Relaxed surfaces of RbSn2As2 (P-3m1)

Miller indices refer to the conventional cell with roughly a = 4.1 Å, c = 20.8 Å. A slab's termination, or an adsorbate's site, needn't be the most stable one. Unless it was free, the lattice is the bulk crystal's, which may come from another functional.

A (01-14) slab (16 As, 8 Rb and 16 Sn atoms), relaxed in r2SCAN+rVV10:
40
Lattice="4.0943 0 0 0 25.2545 0 0 0 26.3729" pbc="T T F"
As 0 16.17 7.87
Rb 2.047 13.198 8.06
Sn 2.047 17.698 8.345
Rb 0 1.423 8.721
As 2.047 4.287 8.677
As 0 10.504 8.885
Sn 0 22.161 8.992
Sn 0 5.859 9.199
Sn 2.047 8.774 9.164
As 2.047 23.825 9.678
As 2.047 18.463 10.962
Sn 0 20.174 11.125
Rb 0 15.51 11.229
Sn 0 10.941 11.581
As 2.047 12.721 11.656
As 0 6.363 11.857
Rb 2.047 3.594 12.027
Sn 2.047 8.108 12.077
Sn 2.047 24.323 12.23
As 0 0.725 12.566
As 0 20.547 13.807
Sn 2.047 22.203 14.143
Sn 2.047 13.164 14.296
Rb 2.047 17.678 14.346
As 0 14.909 14.516
As 2.047 8.551 14.717
Sn 0 10.331 14.792
Rb 0 5.762 15.144
Sn 0 1.098 15.248
As 2.047 2.809 15.411
As 2.047 22.701 16.695
Sn 2.047 12.498 17.209
Sn 0 15.413 17.174
Sn 0 24.365 17.381
As 0 10.768 17.488
As 2.047 16.985 17.696
Rb 0 19.849 17.651
Sn 2.047 3.574 18.028
Rb 2.047 8.074 18.313
As 0 5.102 18.503

A (01-12) slab (16 As, 8 Rb and 16 Sn atoms), relaxed in r2SCAN+rVV10 with the first 12 atoms held:
40
Lattice="4.0943 0 0 0 22.0663 0 0 0 28.9336" pbc="T T F"
Sn 2.047 11.408 12.617
Sn 0 14.077 12.959
As 2.047 15.704 13.655
Sn 0 3.772 13.96
Rb 0 18.402 13.988
As 2.047 21.252 14.268
As 2.047 5.372 14.665
Rb 0 8.222 14.946
Sn 0 0.785 14.974
As 2.047 10.92 15.279
Sn 0 12.548 15.974
Sn 2.047 15.216 16.317
Rb 0 5.341 7.9
Sn 0 0.216 7.991
As 2.047 2.051 8.2
As 2.047 8.271 8.436
Sn 0 9.717 9.265
Sn 2.047 12.749 9.958
As 0 14.487 10.253
Rb 2.047 17.228 10.266
As 0 20.762 10.443
Sn 2.047 2.495 10.733
As 0 4.099 11.289
Rb 2.047 7.002 11.569
Sn 2.047 21.864 11.699
As 0 9.744 11.976
As 0 16.881 16.957
Sn 2.047 4.761 17.235
Rb 2.047 19.622 17.364
As 0 0.459 17.645
Sn 2.047 2.063 18.201
As 0 5.862 18.49
Rb 2.047 9.396 18.668
As 0 12.137 18.68
Sn 2.047 13.875 18.976
Sn 0 16.907 19.668
As 2.047 18.353 20.497
As 2.047 2.507 20.733
Sn 0 4.342 20.942
Rb 0 21.283 21.034

A (0001) slab (4 As, 2 Rb and 4 Sn atoms), relaxed in r2SCAN+rVV10:
10
Lattice="4.0943 0 0 -2.0471 3.5457 0 0 0 33.6414" pbc="T T F"
Sn 0 0 7.996
As 0 2.364 9.286
Rb 2.047 1.182 11.774
As 0 0 14.3
Sn 0 2.364 15.607
Sn 2.047 1.182 18.035
As 0 0 19.341
Rb 0 2.364 21.867
As 2.047 1.182 24.355
Sn 0 0 25.645

A (10-14) slab (32 As, 16 Rb and 32 Sn atoms), relaxed in r2SCAN+rVV10 with the first 30 atoms held:
80
Lattice="8.1885 0 0 0 25.2545 0 0 0 27.5875" pbc="T T F"
As 2.047 4.761 11.956
As 6.141 4.761 11.956
As 0 23.844 12.052
As 4.094 23.844 12.052
Sn 0 12.002 12.585
Sn 4.094 12.002 12.585
Rb 0 20.491 12.633
Rb 4.094 20.491 12.633
As 0 17.005 13.124
As 4.094 17.005 13.124
Sn 2.047 2.343 13.171
Sn 6.141 2.343 13.171
As 0 9.609 13.818
As 4.094 9.609 13.818
Sn 2.047 24.27 13.77
Sn 6.141 24.27 13.77
Rb 0 6.122 14.308
Rb 4.094 6.122 14.308
Sn 0 14.612 14.356
Sn 4.094 14.612 14.356
As 0 2.77 14.889
As 4.094 2.77 14.889
As 2.047 21.853 14.986
As 6.141 21.853 14.986
Sn 2.047 10.011 15.519
Sn 6.141 10.011 15.519
Rb 2.047 18.5 15.567
Rb 6.141 18.5 15.567
As 2.047 15.014 16.058
As 6.141 15.014 16.058
Rb 0.039 11.322 8.08
Rb 4.062 11.366 8.065
Sn 0.003 17.591 8.139
Sn 4.092 17.6 8.143
As 4.097 14.766 8.357
As 8.187 14.753 8.353
As 3.2 6.422 8.57
As 6.779 0.56 8.937
As 0.874 6.602 8.881
Rb 1.96 24.087 9.036
As 3.018 1.992 9.523
Rb 6.17 22.404 9.558
As 2.044 18.51 9.75
As 6.144 18.504 9.759
Sn 6.143 14.243 9.96
Sn 2.047 14.282 9.963
Sn 0.095 4.308 10.209
Sn 3.958 4.422 10.27
Rb 6.197 7.987 10.714
Sn 4.943 0.768 10.762
As 2.049 11.734 10.779
As 6.14 11.669 10.764
Sn 0.163 1.218 10.989
Rb 2.113 8.351 11.43
Sn 2.047 16.648 11.516
Sn 6.142 16.627 11.518
Sn 4.052 0.319 15.961
Sn 0.048 0.229 16.069
Sn 4.092 21.865 16.594
Sn 8.185 22.242 16.788
Sn 2.044 12.48 16.979
Sn 6.146 12.477 16.977
Rb 2.05 3.863 17.432
As 2.044 8.213 17.352
As 6.145 8.215 17.352
Rb 6.139 3.806 17.506
As 6.105 0.526 17.761
As 2.082 0.593 17.855
As 4.098 19.663 18.137
As 0.007 19.782 18.051
As 0 12.092 18.604
As 4.095 12.07 18.594
Rb 4.095 15.69 18.734
Rb 0.001 15.912 18.689
Sn 2.658 23.441 18.773
Sn 5.541 23.416 18.758
Sn 0.001 9.242 18.918
Sn 4.095 9.228 18.915
Sn 2.012 20.56 19.696
Sn 6.186 20.556 19.698

A (01-15) slab (16 As, 8 Rb and 16 Sn atoms), relaxed in r2SCAN+rVV10:
40
Lattice="4.0943 0 0 -2.0471 27.4032 0 0 0 28.8539" pbc="T T F"
As 0 5.549 8.078
Rb 2.047 2.681 8.434
Sn 2.047 6.985 8.711
Sn 0 25.815 8.994
As 0 0.099 9.6
Sn 0 10.034 10.871
As 2.047 8.182 11.022
As 2.047 22.167 11.079
Sn 0 23.785 11.089
Rb 0 5.395 11.628
Rb 0 19.331 11.554
Sn 0 0.911 12.06
As 2.047 2.595 12.257
As 2.047 16.667 12.649
Sn 0 14.976 13
As 0 10.499 13.597
Sn 2.047 12.271 13.576
As 0 24.665 13.759
Sn 2.047 26.295 14.038
Rb 2.047 7.865 14.385
Rb 2.047 21.832 14.469
Sn 2.047 3.402 14.816
As 0 5.032 15.095
Sn 2.047 17.426 15.278
As 0 19.198 15.257
Sn 0 14.721 15.854
As 2.047 13.03 16.205
As 2.047 27.102 16.597
Sn 2.047 1.383 16.793
Rb 0 24.302 17.226
Rb 0 10.366 17.3
Sn 0 5.912 17.765
As 2.047 7.53 17.775
As 2.047 21.515 17.832
Sn 0 19.664 17.983
As 2.047 2.195 19.253
Sn 0 3.882 19.86
Sn 2.047 22.712 20.143
Rb 2.047 27.016 20.42
As 0 24.148 20.776

A (01-14) slab (16 As, 8 Rb and 16 Sn atoms), relaxed in r2SCAN+rVV10 with the first 12 atoms held:
40
Lattice="4.0943 0 0 0 25.2545 0 0 0 27.7316" pbc="T T F"
As 2.047 3.034 11.768
As 2.047 22.22 13.03
Sn 0 23.949 13.285
Rb 0 19.398 13.517
Sn 0 14.955 13.676
As 0 10.537 13.818
As 2.047 16.709 13.914
Sn 2.047 12.291 14.056
Rb 2.047 7.848 14.214
Sn 2.047 3.296 14.447
As 0 5.026 14.702
As 0 24.211 15.964
As 0 6.031 7.866
Rb 2.047 3.093 8.071
Sn 2.047 7.521 8.413
Sn 2.047 24.022 8.419
As 0 0.42 9.1
Rb 2.047 17.435 10.129
As 0 20.161 10.111
Sn 2.047 21.771 10.321
As 2.047 8.533 10.871
As 0 14.709 11.005
Sn 0 10.336 11.088
Sn 2.047 12.971 11.187
Rb 0 5.756 11.315
Sn 0 1.235 11.576
Sn 2.047 0.756 16.156
Rb 2.047 21.49 16.417
Sn 0 14.274 16.545
Sn 2.047 16.91 16.644
As 2.047 12.537 16.726
As 0 18.712 16.86
Sn 0 5.474 17.41
As 2.047 7.085 17.621
Rb 0 9.81 17.603
As 2.047 1.572 18.632
Sn 0 3.223 19.313
Sn 0 19.725 19.319
Rb 0 24.153 19.66
As 2.047 21.215 19.865

A (01-15) slab (16 As, 8 Rb and 16 Sn atoms), relaxed in r2SCAN+rVV10 with the first 16 atoms held:
40
Lattice="4.0943 0 0 -2.0471 27.4032 0 0 0 26.1502" pbc="T T F"
Rb 0 5.703 11.336
As 2.047 22.16 11.324
Sn 0 23.907 11.392
Sn 0 1.203 12.055
As 2.047 2.949 12.123
Rb 0 19.406 12.11
Sn 0 15.005 12.744
As 2.047 16.775 12.793
As 0 10.628 13.357
Sn 2.047 12.398 13.406
Rb 2.047 7.997 14.04
As 0 24.454 14.027
Sn 2.047 26.201 14.095
Sn 2.047 3.497 14.758
As 0 5.243 14.827
Rb 2.047 21.7 14.814
As 0 5.603 7.882
Sn 2.047 7.148 8.251
Rb 2.047 2.765 8.374
As 0 19.655 8.587
Sn 2.047 21.235 8.789
Rb 2.047 16.95 8.984
Sn 0 25.862 9.158
As 0 0.188 9.628
As 0 14.439 10.12
Sn 2.047 12.738 10.485
As 2.047 8.352 10.633
Sn 0 10.153 10.662
Sn 2.047 17.25 15.488
As 0 19.051 15.517
Sn 0 14.666 15.665
As 2.047 12.964 16.031
As 2.047 27.215 16.522
Sn 2.047 1.541 16.992
Rb 0 10.453 17.166
Sn 0 6.168 17.361
As 2.047 7.748 17.564
Rb 0 24.639 17.777
Sn 0 20.255 17.899
As 2.047 21.8 18.268

A (01-13) slab (16 As, 8 Rb and 16 Sn atoms), relaxed in r2SCAN+rVV10 with the first 20 atoms held:
40
Lattice="4.0943 0 0 -2.0471 23.4474 0 0 0 26.8106" pbc="T T F"
Sn 2.047 3.014 11.11
Rb 2.047 7.559 11.449
As 0 10.277 11.391
As 0 4.698 11.579
Sn 2.047 11.987 11.847
Sn 0 14.677 11.804
As 2.047 21.967 12.072
Rb 0 19.105 12.202
As 2.047 16.388 12.259
Sn 2.047 0.203 12.541
Sn 0 4.623 14.27
Rb 0 9.168 14.608
As 2.047 11.885 14.551
As 2.047 6.307 14.739
Sn 0 13.596 15.007
Sn 2.047 16.286 14.964
As 2.047 0.128 15.232
As 0 17.996 15.419
Rb 2.047 20.714 15.362
Sn 0 1.812 15.701
Sn 0 0.955 7.717
Rb 0 5.476 7.898
As 2.047 8.435 8.083
As 2.047 2.542 8.554
Rb 2.047 17.544 8.581
Sn 0 9.941 8.741
As 0 20.326 8.899
Sn 2.047 13.004 9.043
As 0 14.754 9.081
Sn 2.047 21.898 9.326
Sn 2.047 6.375 17.484
As 0 13.519 17.73
Sn 2.047 15.269 17.768
As 0 7.947 17.912
Sn 0 18.332 18.07
Rb 2.047 10.73 18.23
As 0 2.284 18.256
As 2.047 19.838 18.727
Rb 0 22.797 18.913
Sn 2.047 3.871 19.094

A (10-13) slab (16 As, 8 Rb and 16 Sn atoms), relaxed in r2SCAN+rVV10 with the first 16 atoms held:
40
Lattice="4.0943 0 0 2.0471 23.4474 0 0 0 27.6715" pbc="T T F"
As 2.047 16.605 11.483
Sn 4.094 9.315 11.751
Rb 2.047 2.198 12.106
Rb 2.047 13.207 12.406
Sn 4.094 6.089 12.761
As 4.094 22.247 13.029
Sn 4.094 17.216 13.12
As 2.047 9.953 13.402
As 4.094 3.843 14.27
As 4.094 14.996 14.643
Sn 4.094 20.027 14.551
Sn 2.047 7.707 14.911
Rb 4.094 0.589 15.266
Rb 4.094 11.599 15.565
Sn 2.047 4.481 15.921
As 2.047 20.639 16.189
As 4.094 7.806 7.902
Sn 4.094 21.964 7.982
Rb 4.094 4.482 8.499
Sn 2.047 10.766 8.571
As 4.094 19.173 8.62
Rb 4.094 15.367 8.972
As 2.047 23.13 9.425
Sn 2.047 7.728 9.572
As 4.094 11.606 10.166
Sn 2.047 19.001 10.267
As 2.047 5.47 11.058
Sn 2.047 21.594 11.48
Sn 2.047 15.649 16.191
As 4.094 8.327 16.614
Sn 2.047 18.243 17.404
As 2.047 2.191 17.506
Sn 4.094 6.068 18.099
As 2.047 14.113 18.247
Rb 4.094 21.876 18.7
Sn 4.094 3.03 19.1
As 4.094 18.071 19.051
Rb 2.047 9.314 19.172
Sn 4.094 15.279 19.69
As 2.047 5.99 19.769

A (01-18) slab (20 As, 10 Rb and 20 Sn atoms), relaxed in r2SCAN+rVV10 with the first 18 atoms held:
50
Lattice="4.0943 0 0 0 35.2314 0 0 0 26.1168" pbc="T T F"
Sn 0 20.236 11.384
As 0 5.506 11.453
Sn 2.047 3.79 11.789
Rb 2.047 27.227 11.858
Rb 0 10.859 12.156
Sn 0 34.296 12.225
Sn 2.047 17.851 12.629
As 2.047 32.581 12.561
As 0 16.118 12.989
As 0 24.823 13.128
Sn 2.047 23.09 13.487
As 2.047 8.36 13.556
Sn 0 6.645 13.892
Rb 0 30.081 13.961
Sn 2.047 1.919 14.328
Rb 2.047 13.714 14.259
As 0 0.204 14.664
Sn 0 20.705 14.732
Rb 0 4.213 8.235
As 2.047 26.655 8.299
As 0 10.202 8.62
Sn 0 28.183 8.575
Sn 2.047 11.789 8.741
As 0 19.313 8.84
Rb 0 23.829 9.1
Sn 0 0.347 9.568
Sn 2.047 17.794 9.639
As 2.047 2.125 9.696
Sn 2.047 31.593 9.961
Rb 2.047 7.936 10.12
Sn 0 15.188 10.455
As 0 29.865 10.576
As 2.047 13.406 10.827
As 2.047 21.98 11.084
As 2.047 18.96 15.033
As 2.047 27.535 15.289
As 0 11.076 15.541
Sn 0 25.753 15.662
Rb 2.047 33.005 15.997
Sn 2.047 9.348 16.156
As 2.047 3.585 16.421
Sn 0 5.363 16.549
Sn 2.047 23.147 16.478
Rb 0 17.112 17.017
As 0 21.628 17.277
Sn 2.047 29.152 17.376
Sn 0 12.758 17.542
As 0 30.739 17.497
As 2.047 14.286 17.818
Rb 0 1.497 17.881

A (10-15) slab (32 As, 16 Rb and 32 Sn atoms), relaxed in r2SCAN+rVV10 with the first 28 atoms held:
80
Lattice="8.1885 0 0 2.0471 27.4032 0 0 0 26.8417" pbc="T T F"
Sn 4.094 21.724 11.738
Sn 8.189 21.724 11.738
Sn 4.094 7.359 11.95
Sn 8.189 7.359 11.95
Sn 4.094 3.987 12.188
Sn 8.189 3.987 12.188
Sn 2.047 17.025 12.401
Sn 6.141 17.025 12.401
As 4.094 1.453 13.139
As 8.189 1.453 13.139
As 2.047 14.514 13.37
As 6.141 14.514 13.37
Rb 2.047 25.46 13.357
Rb 6.141 25.46 13.357
Rb 2.047 10.995 13.484
Rb 6.141 10.995 13.484
As 2.047 21.941 13.472
As 6.141 21.941 13.472
As 2.047 7.599 13.703
As 6.141 7.599 13.703
Sn 2.047 19.43 14.441
Sn 6.141 19.43 14.441
Sn 2.047 5.065 14.653
Sn 6.141 5.065 14.653
Sn 2.047 1.693 14.892
Sn 6.141 1.693 14.892
Sn 4.094 14.731 15.104
Sn 8.189 14.731 15.104
As 5.3 10.867 7.43
Rb 4.212 3.348 7.67
Rb 8.456 4.679 7.717
As 3.002 11.223 7.677
Rb 8.166 12.546 8.221
As 2.038 20.383 8.402
As 6.151 20.385 8.401
Sn 2.043 23.229 8.658
Sn 6.146 23.231 8.659
Sn 5.705 6.308 8.809
Sn 2.16 9.421 9.407
Sn 2.848 6.353 9.529
Sn 5.975 9.269 9.451
Sn 4.095 19.645 9.859
Sn 8.188 19.622 9.877
As 6.153 3.933 10.325
Rb 4.164 13.408 10.315
As 2.123 3.789 10.358
As 4.094 23.922 10.386
As 8.188 23.926 10.39
Rb 6.17 0.539 10.591
Rb 2.022 0.364 10.656
As 4.095 17.09 10.687
As 8.188 17.062 10.683
As 8.154 10.034 10.822
As 4.079 9.907 11.171
As 4.083 26.527 15.668
As 8.127 26.43 15.938
Rb 8.216 8.522 16.228
As 4.095 19.374 16.154
As 8.188 19.393 16.158
Rb 4.06 8.592 16.252
As 8.129 5.139 16.516
As 4.096 5.203 16.465
As 4.094 12.534 16.457
As 8.188 12.53 16.453
Rb 4.062 23.105 16.681
Sn 4.094 16.817 16.978
Sn 8.187 16.835 16.963
Sn 2.109 27.066 17.326
Sn 7.287 2.712 17.398
Sn 5.983 27.258 17.359
Sn 4.229 2.915 17.93
Sn 2.044 13.23 18.183
Sn 6.144 13.228 18.182
As 2.039 16.075 18.436
As 6.149 16.074 18.438
Rb 8.069 24.051 18.654
Rb 6.081 5.637 19.236
As 2.873 25.433 19.244
As 5.237 25.796 19.484
Rb 1.669 1.342 20.183

A (01-16) slab (20 As, 10 Rb and 20 Sn atoms), relaxed in r2SCAN+rVV10 with the first 19 atoms held:
50
Lattice="4.0943 0 0 0 29.82 0 0 0 27.9921" pbc="T T F"
Rb 2.047 27.753 12.03
As 0 9.091 12.476
Sn 2.047 7.325 12.588
Sn 0 18.596 12.919
As 2.047 16.851 13.01
As 0 25.082 13.063
Sn 2.047 23.336 13.153
Sn 0 4.788 13.484
As 2.047 3.021 13.596
Rb 0 14.179 14.043
Rb 0 0.463 14.514
As 2.047 11.621 14.961
Sn 0 9.854 15.073
Sn 2.047 21.126 15.404
As 0 19.38 15.494
As 2.047 27.612 15.547
Sn 0 25.866 15.638
Sn 2.047 7.318 15.969
As 0 5.551 16.081
As 2.047 11.661 7.971
Sn 2.047 17.719 8.01
Sn 0 13.248 8.132
As 0 19.463 8.347
Rb 0 8.943 8.562
As 2.047 27.366 8.628
Sn 0 28.959 8.782
Rb 0 24.618 9.105
As 2.047 6.572 9.967
Sn 2.047 16.08 10.411
Sn 0 4.944 10.523
As 0 14.386 10.602
Sn 0 20.473 10.711
As 2.047 22.175 10.752
Sn 2.047 2.326 10.956
As 0 0.53 11.078
Rb 2.047 11.639 11.453
Rb 2.047 16.785 16.519
Rb 2.047 2.958 16.967
As 0 14.188 17.446
Sn 2.047 12.395 17.58
As 2.047 22.358 17.726
Sn 0 9.802 18.025
Sn 0 24.125 18.035
As 0 0.522 18.069
Sn 2.047 28.715 18.06
As 2.047 8.167 18.593
Rb 0 19.934 19.252
Rb 0 5.809 19.49
Sn 0 15.592 19.744
As 2.047 17.184 19.915
